Relaxed structures from a DFT study of an O vacancy near the interface of Al2O3 on Al0.25Ga0.75N(0001)

They can include metastable forms and reference structures, such as a clean host or a free molecule. Learned potentials proposed many of the starting structures, and made any amorphous part.

A periodic cell (Al71Ga56H4N75O78, charge +1, net moment 1 μB), relaxed in HSE06:
284
Lattice="11.4785 0 0 -0.4415 11.47 0 -0.3357 -0.4538 23.5157" pbc="T T T"
N 3.511 0.899 0.028
N 5.596 3.184 0.046
N 2.552 3.992 0.104
N 10.973 4.781 0.135
N 7.867 5.488 0.081
N 0.798 10.072 0.065
N 0.372 1.675 0.215
N 8.747 2.394 0.18
N 4.723 6.299 0.196
N 6.93 8.598 0.174
N 3.957 9.341 0.237
N 6.55 0.168 0.323
N 1.746 7.077 0.279
N 10.046 7.825 0.337
N 9.125 10.912 0.331
Ga 2.187 2.187 0.74
Ga 7.375 3.718 0.713
Al 5.202 1.465 0.753
Ga 10.494 2.998 0.782
Ga 4.334 4.476 0.772
Ga 1.243 5.246 0.816
Ga 9.588 5.985 0.834
Ga 6.555 6.766 0.779
Al 3.499 7.579 0.845
Ga 2.57 10.62 0.755
Ga 10.959 11.335 0.821
Al 8.299 0.713 0.897
Ga 0.355 8.328 0.876
Ga 8.674 9.084 0.906
Al 5.678 9.838 0.864
N 5.177 1.395 2.679
N 2.159 2.169 2.703
N 10.523 2.966 2.724
N 7.402 3.723 2.697
N 4.321 4.491 2.723
N 6.528 6.797 2.731
N 3.402 7.562 2.727
N 5.663 9.889 2.745
N 2.553 10.668 2.709
N 8.247 0.678 2.769
N 1.249 5.298 2.761
N 9.618 6.006 2.778
N 0.396 8.3 2.803
N 8.727 9.085 2.817
N 10.953 11.366 2.755
Al 6.508 0.179 3.346
Al 3.446 0.929 3.34
Ga 5.642 3.197 3.332
Ga 3.871 9.366 3.349
Ga 0.371 1.693 3.366
Ga 8.739 2.471 3.367
Ga 2.558 3.974 3.356
Ga 10.958 4.743 3.396
Ga 7.833 5.502 3.368
Ga 4.757 6.286 3.354
Al 1.69 7.04 3.382
Ga 10.069 7.801 3.395
Ga 6.954 8.576 3.41
Ga 0.814 10.112 3.403
Ga 9.167 10.883 3.402
N 6.52 0.176 5.241
N 3.405 0.894 5.252
N 0.314 1.719 5.317
N 8.781 2.475 5.319
N 5.643 3.214 5.282
N 2.546 3.974 5.301
N 10.929 4.704 5.348
N 7.808 5.543 5.316
N 4.794 6.313 5.308
N 1.667 7.031 5.276
N 10.035 7.835 5.338
N 3.839 9.384 5.295
N 0.827 10.123 5.342
N 9.172 10.835 5.348
N 6.986 8.559 5.356
Ga 8.284 0.677 5.926
Ga 5.176 1.428 5.902
Ga 2.098 2.189 5.949
Ga 7.413 3.733 5.924
Ga 4.32 4.507 5.897
Ga 9.602 6.023 5.926
Al 6.527 6.804 5.916
Ga 3.429 7.58 5.92
Ga 0.348 8.323 5.939
Al 8.732 9.081 5.934
Ga 5.63 9.866 5.915
Al 2.552 10.628 5.923
Ga 11.39 -0.085 5.963
Al 10.503 2.955 5.951
Ga 1.224 5.251 5.957
N 5.158 1.447 7.849
N 4.265 4.496 7.835
N 6.525 6.805 7.802
N 8.746 9.095 7.827
N 2.567 10.605 7.82
N -0.059 -0.054 7.915
N 8.279 0.704 7.88
N 2.056 2.227 7.924
N 10.492 2.903 7.86
N 7.43 3.702 7.874
N 1.246 5.224 7.929
N 9.611 6.011 7.864
N 3.429 7.62 7.872
N 0.345 8.312 7.884
N 5.58 9.874 7.858
Ga 5.62 3.236 8.443
Ga 4.752 6.296 8.424
Ga 6.953 8.617 8.439
Ga 6.496 0.189 8.496
Ga 3.396 0.918 8.502
Al 0.325 1.687 8.536
Al 8.739 2.447 8.457
Al 2.567 3.971 8.48
Ga 10.899 4.718 8.502
Ga 7.835 5.524 8.471
Ga 1.674 7.05 8.51
Ga 10.053 7.792 8.503
Al 3.853 9.377 8.47
Ga 0.809 10.091 8.527
Ga 9.19 10.884 8.488
N 8.757 2.469 10.34
N 4.755 6.275 10.348
N 5.589 3.273 10.382
N 2.638 3.983 10.393
N 7.798 5.541 10.421
N 10.053 7.762 10.449
N 6.925 8.699 10.374
N 3.846 9.412 10.367
N 9.207 10.882 10.428
N 6.451 0.203 10.454
N 3.368 0.888 10.47
N 0.294 1.682 10.487
N 10.856 4.7 10.47
N 1.681 7.023 10.486
N 0.85 10.042 10.486
Ga 7.391 3.72 10.915
Ga 1.213 5.196 10.89
Ga 8.272 0.68 11.046
Ga 5.123 1.51 11.021
Ga 2.084 2.221 11.034
Al 10.438 2.932 11.022
Al 4.367 4.559 10.999
Ga 6.491 6.871 10.961
Ga 3.482 7.598 10.971
Ga 8.736 9.109 10.984
Al 5.582 9.912 10.992
Ga 0.33 8.26 11.139
Al 2.546 10.602 11.103
Ga -0.069 -0.192 11.154
Ga 9.524 6.018 11.172
H 8.3 0.672 12.581
O 1.088 4.962 12.723
O 6.564 7.359 12.729
O 5.305 9.926 12.735
O 4.75 2.004 12.849
O 7.316 3.389 12.753
O 4.693 4.745 12.783
O 3.85 7.494 12.78
O 9.04 8.964 12.808
O 10.384 2.976 12.851
O -0.253 10.68 12.943
O 2.57 10.809 12.905
O 1.902 2.4 12.961
O 8.974 6.136 13.011
O 0.217 7.869 13.037
Al 8.122 7.669 13.549
Al 5.679 3.377 13.639
Al 0.529 3.47 13.593
Al 8.739 2.89 13.744
Al 5.294 8.313 13.695
Al 3.976 6.057 13.797
Al 0.813 6.362 13.771
Al 4.139 10.756 13.843
Al 10.546 9.193 13.913
Al 3.336 2.122 13.976
Al 1.099 11.153 14.151
O 8.633 1.297 14.561
O 2.39 6.139 14.643
O -0.405 5.502 14.668
O 5.511 0.416 14.849
Al 9.303 5.751 14.795
O 6.938 8.575 14.761
O 0.355 0.864 14.88
O 4.146 3.447 14.898
O 5.078 6.794 14.924
O 4.224 9.328 14.877
O 3.072 0.68 15.012
O 9.523 7.648 15.01
O 6.692 2.931 15.095
O 9.026 3.99 15.052
O 0.708 9.658 15.109
O 9.457 10.211 15.077
Al 10.108 0.465 15.16
O 0.79 3.405 15.329
Al 7.026 1.101 15.431
O 7.505 5.868 15.568
Al 8.002 9.555 15.822
Al 6.485 7.256 16.007
Al 7.508 4.146 16.192
Al -0.142 4.778 16.317
Al 4.489 0.765 16.387
Al 0.478 1.951 16.387
Al 2.359 6.309 16.413
O 7.284 11.035 16.395
Al 4.355 3.81 16.628
Al 4.011 9.03 16.558
O 10.25 1.322 16.67
O 2.515 8.067 16.695
Al 0.962 9.026 16.713
O 9.725 5.731 16.868
O 0.762 6.119 16.949
Al 9.594 7.509 16.93
O 7.953 8.226 17.015
O 6.16 1.342 17.053
O 5.291 7.954 17.232
O 3.839 2.239 17.289
O 5.936 4.397 17.253
O 3.279 5.09 17.31
O 10.785 8.8 17.325
O 3.93 10.666 17.339
O -0.191 3.41 17.518
O 1.411 1.147 17.615
O 8.507 3.688 17.675
Al 7.207 0.311 17.927
Al 9.644 2.368 17.928
O 1.547 9.724 18.298
Al 9.092 5.229 18.558
Al 1.538 -0.096 18.737
O 8.557 1.079 18.672
O 9.739 7.161 18.913
Al 3.465 2.282 19.025
Al 5.082 7.587 18.952
Al 10.319 9.155 19.039
Al 5.944 4.564 19.055
O 5.934 10.711 19.075
O 2.156 3.529 19.229
Al 2.942 5.219 19.229
O 8.78 10.057 19.24
Al 4.104 10.557 19.215
Al 0.304 3.377 19.3
O 4.677 5.914 19.311
O 3.748 8.737 19.278
O 10.652 2.024 19.43
O 1.713 6.554 19.392
O 3.199 0.473 19.498
O 10.663 4.839 19.468
Al 1.957 8.356 19.513
O -0.449 10.892 19.49
Al 9.932 0.387 19.612
O 4.925 3.184 19.604
O 7.564 5.121 19.593
Al -0.173 6.543 19.694
Al 7.17 9.611 19.689
O 6.517 8.031 19.795
O 0.153 8.377 20.002
O 0.565 3.538 21.2
O 3.075 5.027 21.158
O 4.013 10.58 21.168
O 9.346 0.532 21.322
O 6.754 1.975 21.27
O 2.063 8.708 21.317
O 3.458 2.21 21.361
Al 5.312 2.882 21.507
O 8.962 3.752 21.484
O 5.824 4.697 21.461
Al 7.615 5.039 21.54
O 10.814 6.257 21.464
O 7.256 9.684 21.468
Al 3.25 0.41 21.612
O 8.003 6.833 21.611
O 4.823 7.577 21.577
O 10.002 9.137 21.63
Al 2.254 3.559 21.74
Al 10.613 4.443 21.748
Al 6.632 8.006 21.742
Al 0.404 9.371 21.669
Al 8.37 2.027 21.808
Al 4.484 5.823 21.847
Al 3.697 8.957 21.895
Al 9.609 7.407 22.032
Al 8.757 10.386 22.032
H 0.016 1.206 22.712
H 6.255 -0.291 22.815
H 1.368 6.625 22.777

A periodic cell (Al71Ga56H4N75O78, charge +1, net moment 1 μB), relaxed in HSE06:
284
Lattice="11.4785 0 0 -0.4415 11.47 0 -0.3357 -0.4538 23.5157" pbc="T T T"
N 3.534 0.94 0.068
N 5.608 3.21 0.061
N 2.558 4.018 0.108
N 10.975 4.789 0.146
N 7.875 5.505 0.086
N 0.372 1.707 0.224
N 8.744 2.409 0.199
N 4.722 6.326 0.188
N 6.918 8.617 0.161
N 3.929 9.364 0.198
N 6.548 0.189 0.326
N 1.739 7.11 0.258
N 10.044 7.839 0.341
N 9.114 10.922 0.362
Ga 2.191 2.212 0.747
Ga 7.38 3.739 0.726
Ga 2.541 10.653 0.72
Al 5.212 1.492 0.774
Ga 10.494 3.012 0.795
Ga 4.339 4.5 0.772
Ga 1.245 5.276 0.81
Ga 9.596 6.001 0.839
Ga 6.554 6.784 0.771
Al 3.49 7.606 0.825
Ga 0.358 8.396 0.819
Al 5.656 9.859 0.841
Ga 10.958 11.365 0.817
Al 8.291 0.728 0.911
Ga 8.665 9.091 0.908
N 5.181 1.416 2.694
N 2.156 2.192 2.71
N 10.519 2.982 2.734
N 7.402 3.743 2.708
N 4.32 4.511 2.724
N 6.524 6.814 2.725
N 3.399 7.582 2.711
N 5.652 9.906 2.729
N 2.543 10.687 2.689
N 8.241 0.694 2.78
N 1.247 5.32 2.756
N 9.618 6.023 2.78
N 0.396 8.331 2.767
N 8.719 9.098 2.819
N 10.948 11.387 2.755
Al 6.502 0.192 3.347
Al 3.443 0.944 3.332
Ga 5.64 3.217 3.337
Ga 4.752 6.307 3.346
Ga 3.86 9.386 3.333
Ga 0.369 1.71 3.368
Ga 8.736 2.487 3.372
Ga 2.555 3.996 3.353
Ga 10.958 4.761 3.394
Ga 7.832 5.523 3.367
Al 1.683 7.067 3.361
Ga 10.074 7.822 3.378
Ga 6.944 8.594 3.402
Ga 0.81 10.131 3.392
Ga 9.164 10.897 3.397
N 6.515 0.185 5.243
N 3.4 0.905 5.248
N 0.311 1.731 5.319
N 8.777 2.487 5.324
N 5.638 3.227 5.287
N 2.542 3.988 5.3
N 10.926 4.717 5.347
N 7.804 5.557 5.316
N 4.787 6.328 5.303
N 1.661 7.048 5.261
N 10.033 7.849 5.328
N 3.832 9.398 5.285
N 0.823 10.136 5.335
N 9.169 10.847 5.346
N 6.979 8.572 5.35
Ga 8.279 0.687 5.923
Ga 5.17 1.438 5.898
Ga 2.096 2.201 5.943
Al 10.5 2.967 5.947
Ga 7.408 3.745 5.92
Ga 4.315 4.521 5.894
Ga 1.221 5.267 5.947
Ga 9.6 6.038 5.917
Al 6.52 6.818 5.909
Ga 3.423 7.594 5.91
Ga 0.345 8.337 5.929
Al 8.727 9.092 5.923
Ga 5.622 9.876 5.911
Al 2.548 10.64 5.918
Ga 11.386 -0.075 5.956
N 5.152 1.452 7.849
N 4.26 4.504 7.834
N 6.517 6.814 7.797
N 8.738 9.101 7.819
N 2.562 10.611 7.817
N -0.063 -0.048 7.912
N 8.273 0.71 7.879
N 2.053 2.233 7.921
N 10.489 2.91 7.856
N 7.423 3.708 7.87
N 1.243 5.233 7.922
N 9.606 6.018 7.857
N 3.422 7.628 7.866
N 0.341 8.319 7.877
N 5.572 9.88 7.857
Al 8.734 2.455 8.449
Ga 5.613 3.241 8.439
Ga 4.744 6.303 8.418
Ga 6.946 8.624 8.433
Ga 6.49 0.194 8.496
Ga 3.391 0.923 8.501
Al 0.322 1.693 8.528
Al 2.562 3.977 8.475
Ga 10.897 4.725 8.49
Ga 7.826 5.531 8.457
Ga 1.669 7.056 8.502
Ga 10.048 7.8 8.489
Al 3.847 9.382 8.468
Ga 0.805 10.098 8.52
Ga 9.185 10.89 8.479
N 8.752 2.476 10.332
N 4.747 6.276 10.344
N 5.582 3.272 10.38
N 2.632 3.982 10.39
N 7.786 5.542 10.406
N 10.047 7.765 10.437
N 6.916 8.701 10.372
N 3.84 9.413 10.37
N 9.201 10.883 10.423
N 6.447 0.203 10.459
N 3.362 0.887 10.472
N 0.29 1.683 10.482
N 10.855 4.701 10.461
N 1.676 7.023 10.481
N 0.844 10.043 10.483
Ga 7.383 3.721 10.909
Ga 1.21 5.195 10.886
Ga 8.27 0.687 11.033
Ga 5.116 1.51 11.023
Ga 2.079 2.221 11.034
Al 10.435 2.932 11.012
Al 4.36 4.559 10.993
Ga 6.482 6.871 10.951
Ga 3.474 7.597 10.969
Ga 8.729 9.11 10.971
Al 5.575 9.912 10.998
Ga -0.074 -0.189 11.143
Ga 9.518 6.014 11.136
Ga 0.325 8.258 11.127
Al 2.539 10.601 11.106
H 8.322 0.704 12.568
O 7.306 3.376 12.748
O 1.094 4.954 12.722
O 6.552 7.353 12.725
O 5.293 9.918 12.745
O 10.381 2.963 12.842
O 4.681 4.734 12.779
O 3.835 7.481 12.782
O 9.03 8.953 12.796
O 4.744 1.989 12.859
O -0.262 10.678 12.938
O 2.56 10.798 12.912
O 1.893 2.391 12.966
O 8.953 6.107 12.969
O 0.206 7.858 13.032
Al 8.113 7.652 13.532
Al 5.671 3.368 13.639
Al 0.52 3.464 13.598
Al 8.73 2.842 13.721
Al 5.277 8.299 13.696
Al 3.956 6.039 13.795
Al 0.806 6.352 13.77
Al 10.543 9.192 13.882
Al 4.127 10.744 13.86
Al 3.326 2.115 13.984
Al 1.093 11.141 14.154
O 8.62 1.262 14.557
O -0.408 5.459 14.655
Al 9.293 5.682 14.713
O 2.375 6.143 14.656
O 6.93 8.553 14.77
O 5.506 0.396 14.873
O 0.344 0.827 14.902
O 4.138 3.448 14.898
O 5.068 6.768 14.916
O 9.513 7.584 14.94
O 4.206 9.306 14.888
O 3.064 0.671 15.021
O 9.016 3.947 15.031
O 6.682 2.914 15.097
O 0.684 9.645 15.11
O 9.444 10.171 15.077
Al 10.094 0.431 15.168
O 0.773 3.359 15.337
Al 7.019 1.094 15.442
O 7.517 5.849 15.557
Al 7.973 9.555 15.827
Al 6.462 7.219 15.995
Al 7.52 4.118 16.196
Al -0.15 4.726 16.32
Al 4.49 0.755 16.408
Al 0.463 1.901 16.414
Al 2.343 6.304 16.429
O 7.292 11.038 16.415
Al 4.358 3.81 16.628
Al 3.997 9.02 16.578
O 10.222 1.291 16.672
O 2.478 8.07 16.733
Al 0.928 9.053 16.729
Al 9.573 7.436 16.756
O 9.725 5.68 16.867
O 0.759 6.052 16.965
O 7.99 8.216 17.011
O 6.175 1.348 17.075
O 5.948 4.402 17.242
O 5.292 7.941 17.228
O 3.827 2.237 17.286
O 3.295 5.099 17.314
O 10.755 8.671 17.301
O 3.941 10.656 17.346
O -0.187 3.36 17.531
O 1.314 1.063 17.688
O 8.517 3.633 17.685
Al 7.242 0.336 17.949
Al 9.658 2.308 17.97
O 1.464 9.756 18.31
Al 9.105 5.187 18.569
O 8.622 1 18.743
Al 1.578 -0.078 18.899
Al 3.515 2.292 19.042
Al 5.959 4.579 19.046
O 9.675 7.032 18.978
Al 5.089 7.61 18.965
Al 10.136 8.774 18.984
O 5.978 10.71 19.069
O 2.183 3.521 19.228
Al 2.964 5.22 19.235
Al 4.142 10.579 19.233
Al 0.339 3.341 19.309
O 4.697 5.929 19.31
O 3.737 8.757 19.259
O 8.914 10.028 19.262
O 1.729 6.553 19.41
O 3.28 0.496 19.462
O 10.704 1.971 19.452
O 10.688 4.789 19.469
Al 1.92 8.375 19.477
O 4.957 3.204 19.593
O 7.577 5.101 19.595
Al 10.045 0.345 19.738
Al -0.143 6.473 19.73
Al 7.229 9.64 19.688
O 6.546 8.063 19.775
O 0.087 8.321 19.93
O -0.186 10.97 20.09
O 0.584 3.529 21.208
O 3.085 5.035 21.154
O 1.988 8.897 21.219
O 4.055 10.616 21.171
O 6.756 1.982 21.277
O 9.337 0.523 21.377
O 3.507 2.242 21.364
Al 5.325 2.902 21.524
O 8.967 3.744 21.491
O 5.83 4.717 21.471
Al 7.622 5.046 21.548
O 10.81 6.224 21.477
O 4.797 7.608 21.54
Al 0.293 9.618 21.466
O 7.252 9.706 21.459
O 7.997 6.844 21.609
O 9.951 9.121 21.626
Al 3.257 0.442 21.653
Al 2.274 3.563 21.747
Al 6.623 8.027 21.73
Al 8.364 2.028 21.831
Al 10.621 4.418 21.765
Al 4.487 5.846 21.84
Al 3.642 8.999 21.849
Al 9.616 7.4 22.039
Al 8.739 10.376 22.077
H 0.032 1.237 22.72
H 6.244 -0.256 22.817
H 1.356 6.651 22.756
N 0.436 9.696 23.494

A periodic cell (Al71Ga56H4N75O78), relaxed in HSE06:
284
Lattice="11.4785 0 0 -0.4415 11.47 0 -0.3357 -0.4538 23.5157" pbc="T T T"
N 3.517 0.891 0.034
N 5.594 3.183 0.038
N 2.555 3.99 0.111
N 7.87 5.489 0.083
N 0.813 10.058 0.09
N 0.378 1.667 0.225
N 8.748 2.394 0.184
N 10.977 4.781 0.155
N 4.726 6.295 0.203
N 6.935 8.597 0.182
N 3.964 9.335 0.248
N 6.551 0.167 0.331
N 1.75 7.073 0.294
N 10.052 7.827 0.344
N 9.129 10.913 0.343
Ga 2.111 2.16 0.712
Ga 10.562 2.929 0.75
Ga 7.387 3.711 0.708
Al 5.191 1.461 0.751
Ga 4.326 4.466 0.774
Ga 1.247 5.238 0.824
Ga 9.596 5.978 0.838
Ga 6.559 6.764 0.781
Ga 2.57 10.622 0.769
Ga 10.986 11.409 0.797
Al 8.308 0.715 0.899
Al 3.5 7.575 0.851
Ga 0.36 8.337 0.886
Ga 8.686 9.096 0.908
Al 5.683 9.838 0.869
N 5.183 1.394 2.682
N 2.179 2.173 2.724
N 10.514 2.974 2.736
N 7.4 3.724 2.698
N 4.325 4.491 2.728
N 6.529 6.796 2.736
N 3.406 7.56 2.736
N 2.56 10.666 2.724
N 8.249 0.677 2.775
N 1.254 5.295 2.772
N 9.619 6.009 2.784
N 0.4 8.294 2.815
N 8.728 9.082 2.824
N 5.666 9.888 2.752
N 10.952 11.348 2.773
Al 6.513 0.181 3.344
Al 3.448 0.933 3.341
Ga 0.375 1.69 3.326
Ga 5.644 3.194 3.328
Ga 8.747 2.474 3.359
Ga 2.56 3.965 3.354
Ga 10.957 4.735 3.39
Ga 7.836 5.5 3.365
Ga 4.76 6.282 3.353
Al 1.692 7.035 3.385
Ga 10.072 7.801 3.394
Ga 6.959 8.575 3.409
Ga 3.873 9.365 3.351
Ga 0.811 10.112 3.402
Ga 9.176 10.883 3.397
N 6.521 0.174 5.244
N 3.411 0.89 5.261
N 0.316 1.717 5.31
N 8.779 2.474 5.322
N 5.645 3.213 5.285
N 2.549 3.975 5.309
N 7.81 5.541 5.318
N 4.797 6.311 5.312
N 1.671 7.03 5.282
N 10.036 7.834 5.342
N 3.843 9.38 5.301
N 0.832 10.119 5.35
N 10.931 4.706 5.353
N 6.988 8.556 5.359
N 9.171 10.832 5.354
Ga -0.085 -0.082 5.948
Ga 8.287 0.677 5.92
Ga 5.178 1.426 5.899
Ga 2.096 2.186 5.936
Al 10.508 2.951 5.938
Ga 7.415 3.73 5.92
Ga 4.321 4.505 5.895
Ga 9.605 6.021 5.922
Al 6.53 6.802 5.914
Ga 3.433 7.577 5.918
Ga 0.351 8.322 5.935
Al 8.734 9.081 5.931
Ga 5.634 9.864 5.912
Al 2.555 10.626 5.922
Ga 1.225 5.249 5.953
N 4.268 4.495 7.837
N 6.526 6.804 7.804
N 8.747 9.092 7.827
N 2.57 10.602 7.821
N -0.057 -0.055 7.911
N 8.28 0.703 7.88
N 5.16 1.446 7.851
N 2.058 2.225 7.922
N 10.493 2.901 7.856
N 7.431 3.701 7.875
N 1.247 5.223 7.931
N 9.611 6.01 7.864
N 3.431 7.618 7.875
N 0.346 8.309 7.885
N 5.582 9.873 7.859
Al 8.741 2.446 8.45
Ga 5.621 3.235 8.44
Ga 4.753 6.294 8.422
Ga 6.955 8.617 8.436
Ga 6.498 0.188 8.493
Ga 3.397 0.917 8.496
Al 0.326 1.685 8.527
Al 2.568 3.968 8.474
Ga 10.899 4.715 8.494
Ga 7.836 5.523 8.468
Ga 1.675 7.049 8.505
Ga 10.055 7.79 8.499
Al 3.856 9.375 8.466
Ga 0.81 10.091 8.519
Ga 9.193 10.883 8.479
N 8.757 2.468 10.336
N 4.757 6.272 10.348
N 5.589 3.272 10.38
N 2.641 3.981 10.389
N 7.798 5.54 10.42
N 10.054 7.76 10.447
N 6.925 8.699 10.374
N 3.848 9.411 10.365
N 9.209 10.879 10.422
N 6.452 0.203 10.453
N 3.369 0.886 10.467
N 0.294 1.68 10.483
N 10.856 4.699 10.466
N 1.684 7.023 10.484
N 0.851 10.04 10.481
Ga 7.391 3.717 10.911
Ga 1.214 5.195 10.879
Ga 8.275 0.678 11.039
Ga 5.122 1.509 11.017
Ga 2.084 2.219 11.028
Al 10.438 2.93 11.016
Al 4.367 4.556 10.997
Ga 6.492 6.87 10.959
Ga 3.483 7.598 10.966
Ga 8.738 9.108 10.979
Al 5.582 9.913 10.991
Ga -0.068 -0.195 11.148
Ga 0.332 8.259 11.136
Al 2.546 10.6 11.098
Ga 9.525 6.016 11.171
H 8.314 0.665 12.572
O 7.311 3.383 12.749
O 1.094 4.962 12.711
O 6.564 7.361 12.726
O 5.303 9.934 12.735
O 4.745 2.001 12.847
O 10.382 2.975 12.845
O 4.694 4.741 12.784
O 3.856 7.5 12.776
O 9.039 8.961 12.803
O -0.254 10.668 12.935
O 2.567 10.802 12.899
O 1.903 2.404 12.953
O 8.969 6.132 13.009
O 0.218 7.863 13.033
Al 8.123 7.667 13.546
Al 5.675 3.37 13.642
Al 0.526 3.476 13.583
Al 8.734 2.888 13.74
Al 5.297 8.322 13.695
Al 3.985 6.062 13.79
Al 0.816 6.357 13.766
Al 4.132 10.764 13.847
Al 10.545 9.184 13.913
Al 3.33 2.12 13.975
Al 1.095 11.146 14.144
O 8.624 1.291 14.549
O -0.408 5.481 14.643
O 2.398 6.134 14.627
Al 9.303 5.748 14.799
O 6.94 8.578 14.754
O 5.51 0.42 14.851
O 0.35 0.869 14.85
O 4.148 3.434 14.905
O 5.08 6.8 14.921
O 4.231 9.334 14.877
O 3.075 0.67 15
O 9.018 3.988 15.046
O 9.53 7.649 14.999
Al 10.107 0.468 15.144
O 6.692 2.929 15.094
O 0.706 9.651 15.102
O 9.456 10.214 15.07
O 0.809 3.41 15.314
Al 7.026 1.099 15.434
O 7.5 5.866 15.564
Al 8.004 9.555 15.821
Al 6.49 7.26 16.008
Al 7.503 4.145 16.193
Al -0.133 4.787 16.307
Al 4.49 0.768 16.397
Al 0.478 1.959 16.362
Al 2.374 6.313 16.397
O 7.279 11.03 16.394
O 10.247 1.345 16.639
Al 4.351 3.801 16.64
Al 4.021 9.034 16.561
O 2.531 8.067 16.674
Al 0.966 9.005 16.704
O 9.729 5.734 16.843
O 0.762 6.156 16.895
Al 9.601 7.511 16.934
O 7.954 8.217 16.999
O 6.165 1.342 17.053
O 5.299 7.955 17.232
O 3.843 2.233 17.309
O 5.933 4.388 17.261
O 3.275 5.09 17.299
O 10.785 8.808 17.31
O 3.937 10.666 17.339
O 1.422 1.119 17.544
O -0.175 3.417 17.5
O 8.512 3.697 17.666
Al 7.208 0.308 17.931
Al 9.653 2.379 17.915
O 1.553 9.706 18.286
Al 9.094 5.24 18.548
O 8.567 1.086 18.644
Al 1.54 -0.103 18.683
O 9.739 7.169 18.891
Al 5.086 7.589 18.956
Al 10.329 9.184 19.027
Al 3.464 2.274 19.058
Al 5.945 4.564 19.07
O 5.929 10.721 19.09
O 2.154 3.527 19.203
Al 2.939 5.213 19.233
O 8.773 10.057 19.224
Al 4.09 10.556 19.223
Al 0.3 3.405 19.3
O 4.674 5.914 19.3
O 3.745 8.731 19.267
O 10.657 2.04 19.413
O 10.665 4.863 19.421
O 1.703 6.545 19.376
O -0.461 10.913 19.412
O 3.177 0.459 19.473
Al 1.955 8.344 19.521
Al 9.932 0.402 19.603
O 4.925 3.181 19.62
O 7.568 5.13 19.586
Al -0.184 6.555 19.699
Al 7.171 9.625 19.71
O 6.516 8.044 19.799
O 0.155 8.396 19.996
O 0.571 3.6 21.173
O 3.087 5.01 21.154
O 3.974 10.565 21.165
O 9.311 0.528 21.289
O 6.77 1.996 21.265
O 3.413 2.18 21.331
O 2.071 8.644 21.329
H 1.631 -0.412 21.388
Al 5.318 2.879 21.515
O 8.973 3.763 21.484
O 5.833 4.704 21.452
Al 7.628 5.045 21.545
O 10.803 6.259 21.457
O 7.278 9.68 21.482
Al 3.202 0.381 21.637
O 8.018 6.843 21.611
O 4.832 7.57 21.578
O 10.033 9.165 21.637
Al 0.448 9.403 21.704
Al 8.386 2.029 21.819
Al 2.24 3.553 21.756
Al 10.619 4.444 21.79
Al 6.643 8.008 21.754
Al 4.487 5.817 21.856
Al 3.694 8.938 21.908
Al 9.623 7.43 22.04
Al 8.78 10.407 22.048
H 6.262 -0.292 22.824
H 1.37 6.628 22.791
